Relaxed surfaces of SrIrO3 (Pnma)

Miller indices refer to the conventional cell with roughly a = 5.7 Å, b = 7.9 Å, c = 5.6 Å. A slab's termination, or an adsorbate's site, needn't be the most stable one. Unless it was free, the lattice is the bulk crystal's, which may come from another functional.

A (010) slab (4 Ir, 12 O and 4 Sr atoms, net moment 1.4 μB), relaxed in RPBE with the first 10 atoms held:
20
Lattice="5.6473 0 0 0 5.7321 0 0 0 21.7206" pbc="T T F"
O 0.444 0.136 10.02
Sr 5.602 2.629 10.02
O 2.38 3.002 10.02
Sr 2.869 5.495 10.02
O 3.986 1.184 11.701
O 4.485 4.05 11.701
Ir 0 0 12.02
Ir 2.824 2.866 12.02
O 1.162 1.682 12.34
O 1.662 4.548 12.34
O 1.469 1.06 7.581
O 1.355 3.926 7.581
Ir 2.673 2.484 8.052
Ir 0.151 5.35 8.052
O 4.187 1.266 8.417
O 4.284 4.132 8.417
Sr 2.878 0.266 13.86
Sr 5.593 3.132 13.86
O 3.062 2.864 14.042
O 5.409 5.73 14.042

A (010) slab (4 Ir, 12 O and 4 Sr atoms, net moment 1.3 μB), relaxed in RPBE with the first 10 atoms held:
20
Lattice="5.6473 0 0 0 5.7321 0 0 0 21.7206" pbc="T T F"
O 1.469 1.06 6.331
O 1.355 3.926 6.331
Ir 2.673 2.484 6.802
Ir 0.151 5.35 6.802
O 4.187 1.266 7.167
O 4.284 4.132 7.167
O 0.444 0.136 8.77
Sr 5.602 2.629 8.77
O 2.38 3.002 8.77
Sr 2.869 5.495 8.77
O 3.931 1.044 10.581
O 4.54 3.91 10.581
Ir 2.825 2.777 10.786
Ir 5.646 5.643 10.786
O 1.123 1.65 11.053
O 1.701 4.516 11.053
Sr 2.867 0.16 12.646
Sr 5.604 3.026 12.646
O 3.026 2.764 12.81
O 5.445 5.63 12.81

A (010) slab with H added as an adsorbate (1 H, 4 Ir, 12 O and 4 Sr atoms, net moment 0.9 μB), relaxed in RPBE with the first 10 atoms held:
21
Lattice="5.6473 0 0 0 5.7321 0 0 0 21.7206" pbc="T T F"
O 3.062 2.864 6.429
O 5.409 5.73 6.429
Sr 2.878 0.266 6.611
Sr 5.593 3.132 6.611
O 1.162 1.682 8.131
O 1.662 4.548 8.131
Ir 0 0 8.45
Ir 2.824 2.866 8.45
O 3.986 1.184 8.77
O 4.485 4.05 8.77
O 2.342 3.097 10.426
O 0.399 0.256 10.473
Sr 5.584 2.67 10.471
Sr 2.901 5.525 10.524
O 4.273 4.148 12.085
Ir 0.276 5.285 12.415
O 4.529 1.369 12.515
Ir 2.734 2.566 12.472
O 1.72 0.952 12.86
O 1.364 3.84 12.94
H 4.947 1.773 13.295

A (010) slab (4 Ir, 12 O and 4 Sr atoms, net moment 1.3 μB), relaxed in RPBE with the first 10 atoms held:
20
Lattice="5.6473 0 0 0 5.7321 0 0 0 21.7206" pbc="T T F"
O 3.062 2.864 6.429
O 5.409 5.73 6.429
Sr 2.878 0.266 6.611
Sr 5.593 3.132 6.611
O 1.162 1.682 8.131
O 1.662 4.548 8.131
Ir 0 0 8.45
Ir 2.824 2.866 8.45
O 3.986 1.184 8.77
O 4.485 4.05 8.77
O 0.498 0.222 10.425
O 2.324 3.089 10.427
Sr 5.549 2.664 10.552
Sr 2.92 5.531 10.552
O 4.187 1.298 12.107
O 4.28 4.163 12.108
Ir 2.685 2.612 12.423
Ir 0.142 5.472 12.423
O 1.442 1.199 12.88
O 1.381 4.065 12.883
